Relaxed structures from a DFT study of a C vacancy near the interface of SiO2 on the polar faces of 4H-SiC

They can include metastable forms and reference structures, such as a clean host or a free molecule. Learned potentials proposed many of the starting structures, and made any amorphous part.

A periodic cell (C181H16O126Si240, charge -1, net moment 1 μB), relaxed in HSE06:
563
Lattice="10.6704 11.089 0 -11.524 11.089 0 -0.8096 0.6209 25.9901" pbc="T T T"
C 4.048 4.627 0.511
C 3.619 15.723 0.509
C 3.154 7.616 0.63
C 2.726 18.712 0.642
C 0.954 5.292 0.734
C -4.957 6.857 0.716
C 6.144 6.855 0.708
C -2.84 9.026 0.71
C 8.253 9.033 0.724
C -3.574 12.132 0.739
C -6.601 12.717 0.658
C 4.495 12.717 0.655
C 0.53 16.389 0.734
C 1.873 2.376 0.777
C -1.099 3.045 0.811
C -1.931 6.057 0.817
C 0.162 8.28 0.801
C -5.806 9.813 0.792
C 5.291 9.811 0.788
C -8.793 10.559 0.777
C 2.301 10.554 0.758
C -0.69 11.197 0.767
C 10.408 11.2 0.79
C 7.519 12.13 0.76
C 1.447 13.468 0.761
C -1.522 14.138 0.799
C -4.504 14.975 0.789
C 6.586 14.967 0.805
C -2.353 17.155 0.817
C -0.261 19.379 0.823
Si 2.738 5.845 1.179
Si -7.909 13.981 1.245
Si 3.188 13.986 1.236
Si 2.311 16.939 1.184
Si -6.235 8.082 1.346
Si 4.864 8.078 1.335
Si 1.874 8.81 1.339
Si -4.077 10.323 1.282
Si 7.01 10.325 1.304
Si -5.8 16.213 1.304
Si 5.293 16.212 1.31
Si 0.592 3.573 1.404
Si -2.379 4.31 1.412
Si -0.244 6.576 1.444
Si -3.258 7.316 1.36
Si -1.13 9.494 1.382
Si -7.075 11.04 1.375
Si 4.017 11.037 1.366
Si -10.08 11.748 1.401
Si 1.015 11.746 1.378
Si -4.939 13.261 1.363
Si 6.148 13.252 1.384
Si 0.169 14.666 1.394
Si -2.799 15.406 1.402
Si -3.686 18.407 1.363
Si 1.452 19.907 1.361
Si -1.561 20.588 1.4
Si -1.905 12.45 1.505
Si 9.188 12.45 1.525
Si -0.667 17.672 1.45
C 2.738 5.834 3.126
C 2.311 16.931 3.132
C -3.235 7.313 3.24
C -6.233 8.07 3.226
C 4.868 8.06 3.206
C 1.881 8.793 3.216
C -4.075 10.309 3.196
C 7.002 10.312 3.223
C 4.005 11.026 3.236
C 1.018 11.753 3.246
C -4.942 13.236 3.245
C -7.915 13.981 3.17
C 3.182 13.991 3.151
C -5.808 16.194 3.201
C 5.286 16.196 3.207
C -3.663 18.405 3.243
C 1.463 19.894 3.245
C 0.603 3.601 3.277
C -2.382 4.344 3.281
C -0.24 6.561 3.292
C -1.112 9.515 3.259
C -7.074 11.033 3.251
C -10.071 11.754 3.276
C -1.937 12.473 3.334
C 6.14 13.221 3.27
C 0.181 14.697 3.267
C -2.8 15.443 3.271
C -0.661 17.66 3.3
C -1.546 20.611 3.278
C 9.154 12.47 3.357
Si 2.328 4.119 3.829
Si 4.435 6.337 3.828
Si 1.48 7.062 3.848
Si -4.517 8.568 3.841
Si 6.572 8.566 3.849
Si 3.585 9.286 3.842
Si 2.731 12.274 3.835
Si 1.904 15.211 3.827
Si 4.009 17.427 3.833
Si 0.191 1.89 3.938
Si -0.671 4.835 3.903
Si -3.675 5.589 3.865
Si -1.528 7.799 3.891
Si -7.504 9.305 3.874
Si 0.608 10.022 3.874
Si -2.381 10.747 3.901
Si 8.696 10.746 3.925
Si -5.363 11.514 3.868
Si 5.688 11.501 3.914
Si -8.352 12.264 3.866
Si -0.23 12.982 3.919
Si -3.237 13.719 3.896
Si 7.843 13.709 3.917
Si -6.226 14.472 3.85
Si 4.864 14.47 3.858
Si -1.09 15.931 3.899
Si -4.099 16.68 3.862
Si 1.058 18.159 3.86
Si -1.959 18.891 3.9
Si 0.173 21.113 3.894
C 2.333 4.116 5.736
C 4.445 6.334 5.729
C 1.474 7.051 5.735
C -4.514 8.563 5.737
C 6.572 8.56 5.744
C 3.578 9.246 5.697
C 2.705 12.294 5.698
C -6.219 14.464 5.747
C 1.909 15.219 5.736
C 4.019 17.432 5.734
C 0.181 1.89 5.808
C -0.674 4.837 5.778
C -3.667 5.592 5.753
C -1.519 7.804 5.769
C -7.499 9.303 5.765
C 0.619 10.028 5.763
C -2.378 10.752 5.777
C 8.683 10.75 5.802
C -5.36 11.502 5.757
C 5.636 11.475 5.836
C -8.35 12.257 5.766
C -0.248 12.993 5.784
C -3.237 13.72 5.773
C 7.832 13.702 5.794
C 4.869 14.467 5.754
C -1.09 15.941 5.772
C -4.091 16.683 5.75
C 1.058 18.164 5.752
C -1.952 18.896 5.778
C 0.176 21.118 5.785
Si 0.628 3.623 6.386
Si -2.39 4.348 6.384
Si 2.754 5.838 6.38
Si -0.225 6.57 6.37
Si -3.237 7.325 6.364
Si -6.218 8.065 6.374
Si 4.867 8.065 6.373
Si 1.902 8.776 6.373
Si -1.082 9.531 6.392
Si -4.083 10.275 6.396
Si 6.959 10.273 6.43
Si -7.066 11.024 6.394
Si 3.823 10.961 6.437
Si -10.055 11.755 6.411
Si 1.043 11.772 6.389
Si -1.95 12.484 6.384
Si 9.127 12.477 6.403
Si -4.944 13.224 6.38
Si 6.107 13.199 6.414
Si -7.918 13.977 6.39
Si 3.173 13.973 6.391
Si 0.207 14.718 6.379
Si -2.802 15.45 6.375
Si -5.802 16.196 6.364
Si 5.293 16.194 6.369
Si 2.329 16.933 6.388
Si -0.651 17.669 6.375
Si -3.673 18.417 6.37
Si 1.47 19.888 6.395
Si -1.538 20.621 6.411
C -5.367 5.115 8.25
C -0.197 6.594 8.243
C -3.227 7.338 8.236
C 1.96 8.812 8.248
C -2.788 15.447 8.25
C -5.792 16.196 8.244
C -0.637 17.676 8.247
C -3.66 18.423 8.243
C 0.644 3.628 8.261
C -2.37 4.356 8.258
C 2.766 5.836 8.274
C -6.205 8.067 8.266
C 4.897 8.06 8.267
C -9.191 8.802 8.282
C -1.063 9.542 8.27
C -4.072 10.28 8.284
C 6.986 10.283 8.314
C -7.058 11.021 8.288
C -10.047 11.76 8.298
C 1.103 11.779 8.262
C -1.925 12.477 8.253
C 9.14 12.479 8.272
C -4.934 13.212 8.259
C 6.126 13.197 8.29
C -7.907 13.971 8.286
C 3.195 13.985 8.289
C 0.223 14.727 8.253
C 2.336 16.939 8.282
C -1.522 20.627 8.291
Si 2.634 10.619 8.669
Si -1.922 6.122 8.822
Si -1.47 14.195 8.841
Si -4.525 14.945 8.833
Si 6.554 14.936 8.849
Si -2.358 17.208 8.825
Si -1.058 3.105 8.853
Si 1.061 5.351 8.904
Si -4.924 6.834 8.889
Si -7.904 7.57 8.916
Si 3.205 7.572 8.898
Si 0.249 8.332 8.881
Si -2.777 9.052 8.895
Si -5.778 9.786 8.92
Si -8.763 10.526 8.917
Si -11.766 11.268 8.915
Si -0.604 11.268 8.889
Si -3.629 12.006 8.91
Si 7.43 12.004 8.936
Si -6.633 12.74 8.938
Si -9.611 13.492 8.925
Si 1.502 13.496 8.909
Si -7.484 15.697 8.913
Si 3.613 15.697 8.919
Si 0.632 16.44 8.908
Si -5.357 17.924 8.889
Si -0.231 19.395 8.903
Si -3.244 20.139 8.916
Si 5.264 9.806 9.007
Si 4.424 12.694 9.039
C -1.032 3.097 10.713
C -1.914 6.131 10.668
C 2.418 10.551 10.706
C -1.454 14.185 10.7
C -4.527 14.936 10.682
C 6.574 14.948 10.697
C -2.35 17.212 10.672
C 1.068 5.347 10.812
C -4.915 6.838 10.784
C -7.892 7.575 10.82
C 3.221 7.567 10.806
C 0.229 8.312 10.77
C -2.779 9.052 10.788
C -5.773 9.788 10.823
C -8.759 10.529 10.803
C -11.756 11.278 10.805
C -0.629 11.279 10.779
C -3.624 12.013 10.818
C 7.459 12.016 10.846
C -9.604 13.502 10.829
C 1.506 13.514 10.817
C -7.472 15.698 10.819
C 3.625 15.71 10.827
C 0.637 16.438 10.816
C -5.343 17.916 10.787
C -0.221 19.388 10.792
C -3.213 20.135 10.808
C 5.349 9.771 10.896
C -6.63 12.74 10.866
C 4.482 12.778 10.95
Si -2.348 4.366 11.092
Si -2.776 15.443 11.084
Si -5.312 5.1 11.391
Si 2.782 5.852 11.44
Si -0.231 6.58 11.379
Si -3.196 7.308 11.379
Si -9.189 8.804 11.416
Si 1.948 8.838 11.357
Si -1.052 9.552 11.373
Si -4.057 10.283 11.43
Si -10.042 11.769 11.407
Si 1.109 11.76 11.35
Si -1.906 12.512 11.434
Si -4.9 13.253 11.443
Si 0.197 14.711 11.444
Si -5.739 16.181 11.384
Si -0.673 17.652 11.393
Si -3.631 18.389 11.39
Si -1.498 20.634 11.398
Si -1.501 1.431 11.46
Si 0.617 3.629 11.451
Si -6.182 8.065 11.46
Si 4.921 8.055 11.478
Si 7.044 10.279 11.467
Si -7.062 11.001 11.476
Si 4.053 11.01 11.491
Si 6.201 13.273 11.482
Si -7.91 13.993 11.495
Si 3.19 14.009 11.519
Si 2.349 16.939 11.451
C -2.339 4.346 12.816
C -2.769 15.428 12.807
C 1.91 8.814 13.25
C -1.057 9.564 13.244
C 1.083 11.769 13.228
C -5.263 5.09 13.273
C 2.802 5.864 13.346
C -0.262 6.544 13.28
C -3.176 7.277 13.274
C -9.206 8.801 13.29
C -4.059 10.283 13.319
C -10.033 11.772 13.264
C -5.691 16.169 13.266
C -0.698 17.622 13.294
C -3.608 18.358 13.286
C -1.492 20.65 13.268
C -1.496 1.459 13.438
C 0.581 3.634 13.404
C -6.163 8.06 13.402
C 4.936 8.051 13.42
C 7.045 10.286 13.353
C -7.063 10.983 13.4
C 4.042 10.987 13.419
C -1.919 12.541 13.409
C -4.885 13.267 13.375
C 6.223 13.278 13.413
C 0.153 14.717 13.398
C 2.37 16.954 13.357
C -7.926 14.014 13.458
C 3.166 14.025 13.48
Si -0.881 4.808 13.835
Si -3.439 5.447 13.788
Si -1.478 7.824 13.828
Si 0.648 10.053 13.848
Si -1.313 15.879 13.834
Si -3.87 16.523 13.786
Si -1.913 18.904 13.845
Si -2.717 2.894 13.885
Si -6.53 6.304 13.919
Si 4.569 6.298 13.92
Si 1.447 7.093 13.861
Si -4.415 8.531 13.949
Si -10.465 10.05 13.88
Si -2.344 10.777 13.911
Si 8.75 10.781 13.941
Si -3.147 13.967 13.859
Si 1.007 18.165 13.889
Si 0.241 1.882 13.99
Si 2.261 4.205 14.03
Si 6.68 8.528 13.967
Si -7.528 9.219 14.028
Si 3.573 9.223 14.026
Si -5.337 11.52 13.957
Si 5.762 11.525 13.979
Si -8.348 12.241 13.957
Si 2.754 12.241 13.957
Si -0.177 12.957 13.961
Si -6.159 14.503 13.953
Si 4.938 14.513 13.969
Si 1.829 15.291 14.041
C -2.348 4.428 15.132
C -2.785 15.489 15.123
H 1.293 7.177 15.31
H 0.844 18.241 15.336
O -1.537 7.95 15.46
O -10.412 10.219 15.526
O 0.691 10.211 15.497
O -2.342 10.515 15.544
O -1.965 19.031 15.477
O 2.003 4.491 15.648
O -6.303 6.172 15.551
O 4.799 6.151 15.55
O -4.088 8.565 15.58
O 7.013 8.56 15.599
O -7.763 8.944 15.647
O 3.326 8.94 15.645
O 8.765 10.513 15.572
O -5.449 11.537 15.575
O 5.647 11.53 15.596
O -8.558 12.12 15.589
O 2.533 12.123 15.588
O 0.008 12.736 15.626
O -6.001 14.71 15.587
O 5.099 14.733 15.6
O 0.442 1.665 15.652
O 1.557 15.586 15.657
Si -2.59 9.005 16.108
Si -3.016 20.09 16.126
H -2.36 4.476 16.217
Si -9.983 11.638 16.212
Si 1.109 11.627 16.196
H -2.801 15.526 16.208
Si -6.334 15.992 16.513
Si 4.757 16.016 16.52
H -0.697 1.769 17.084
Si 2.407 5.137 17.084
O 2.45 6.75 17.083
Si 3.076 8.249 17.101
Si -8.023 8.251 17.104
Si -5.306 11.846 17.137
H -1.133 12.846 17.063
Si 1.969 16.232 17.089
O 2.012 17.846 17.089
Si 5.794 11.846 17.153
O -4.074 12.868 17.326
O 7.023 12.873 17.333
O -7.641 15.653 17.4
O 3.449 15.669 17.401
O -4.835 5.292 17.661
O -2.336 8.944 17.677
O -6.638 12.564 17.734
O 4.46 12.561 17.746
O -5.253 16.355 17.652
O -2.76 20.032 17.695
O -6.57 8.193 17.794
O 4.53 8.2 17.793
O -9.871 11.496 17.815
O 1.215 11.483 17.8
O -1.077 1.56 17.946
O -5.041 10.416 17.861
O 6.068 10.419 17.881
O -1.504 12.643 17.931
O -9.021 9.1 18.056
O 2.074 9.091 18.057
O 1.511 4.594 18.317
O 1.078 15.687 18.325
Si -2.913 13.245 18.38
Si 8.183 13.254 18.387
O -2.386 3.786 18.516
O -2.81 14.866 18.516
Si -5.525 9.076 18.633
Si 5.574 9.076 18.642
O -2.152 6.483 18.713
O -2.583 17.567 18.71
Si -2.708 7.993 18.922
Si -9.622 10.321 18.93
Si 1.475 10.319 18.924
Si -3.137 19.076 18.934
O -4.318 8.081 19.029
O -4.746 19.166 19.04
Si -6.979 13.31 19.135
Si 4.12 13.314 19.142
Si -5.653 16.126 19.244
Si -5.229 5.047 19.252
O -8.54 13.696 19.273
O 2.558 13.701 19.275
O -6.054 14.577 19.423
O 5.044 14.584 19.42
Si -2.41 5.079 19.49
Si -2.836 16.161 19.487
Si 1.881 3.717 19.642
Si 1.453 14.807 19.646
H -6.277 5.945 19.73
O 0.071 10.022 19.658
H -6.699 17.031 19.711
O -0.359 21.111 19.656
O -3.339 12.541 19.774
O 7.753 12.554 19.782
O -6.234 9.556 19.989
O 4.86 9.557 19.995
O -3.885 5.237 20.135
O 2.511 10.664 20.142
O -4.312 16.316 20.131
O 0.523 3.017 20.177
O -8.588 10.657 20.153
O 0.097 14.104 20.183
O -2.055 8.604 20.251
O -6.568 12.25 20.273
O 4.528 12.258 20.284
O -2.476 19.678 20.263
O -1.323 4.852 20.655
Si -7.041 10.766 20.663
Si 4.055 10.771 20.665
O -1.746 15.944 20.65
Si -1.007 9.689 20.813
Si -1.434 20.776 20.814
O 2.432 4.659 20.869
O 2.003 15.751 20.873
Si -0.516 3.597 21.289
O -1.847 10.977 21.315
O 9.243 10.972 21.31
Si -2.85 12.251 21.278
Si 8.248 12.252 21.282
Si -0.944 14.689 21.289
O -1.548 2.454 21.737
O -1.984 13.549 21.73
O 1.043 6.688 21.762
O 0.619 17.784 21.766
O -0.25 9 22.069
O -0.668 20.1 22.072
Si 1.654 5.241 22.173
O -6.582 10.686 22.214
O 4.513 10.689 22.217
O -4.178 12.026 22.2
O 6.921 12.027 22.204
Si 1.224 16.335 22.176
O 0.417 4.208 22.484
O -0.014 15.303 22.485
Si 0.184 7.622 22.766
Si -0.239 18.72 22.768
Si -5.477 11.532 23.062
Si 5.62 11.534 23.064
O -1.136 6.779 23.226
O -1.56 17.879 23.224
O 2.533 5.493 23.506
O 2.104 16.587 23.508
O -6.309 12.659 23.837
O 4.795 12.668 23.835
O 1.137 7.906 24.047
O -2.28 4.449 24.132
O -2.701 15.55 24.125
O 0.71 19.005 24.052
O -7.416 14.784 24.241
O 3.676 14.787 24.24
O -1.362 2.025 24.346
O -6.031 5.993 24.326
O -7.178 8.182 24.291
O -4.439 8.248 24.303
O 3.923 8.18 24.283
O 2.359 10.106 24.338
O -4.94 10.654 24.293
O 6.158 10.657 24.295
O -0.014 11.256 24.34
O -1.786 13.119 24.331
O -6.458 17.08 24.322
O -4.862 19.341 24.307
O -8.734 10.114 24.355
O -2.399 10.373 24.352
O -11.112 11.253 24.361
O -8.905 12.666 24.384
O 2.2 12.661 24.373
O -2.825 21.462 24.37
Si -1.522 5.866 24.496
Si -1.944 16.966 24.494
Si -7.852 16.259 24.618
Si 3.243 16.263 24.619
Si -5.794 7.513 24.842
Si 5.306 7.512 24.837
Si -8.672 8.561 24.786
Si 2.427 8.555 24.775
Si -3.797 9.673 24.848
Si -7.452 13.288 24.764
Si 3.648 13.29 24.762
Si 7.297 9.679 24.86
Si -9.612 11.322 24.927
Si 1.487 11.318 24.911
Si -1.48 11.627 24.9
Si 9.617 11.627 24.92
Si -2.319 3.115 25.082
Si -2.739 14.21 25.068
O -0.114 5.657 25.313
O -0.536 16.76 25.312
O -2.565 6.747 25.373
O -4.092 13.234 25.354
O 7.002 13.227 25.374
O -2.983 17.851 25.374
H 0.978 3.004 25.673
H -0.677 8.851 25.698
H -6.647 10.444 25.69
H 4.464 10.447 25.686
H 0.554 14.103 25.658
H -5.282 15.583 25.686
H 5.805 15.564 25.701
H -1.093 19.959 25.719
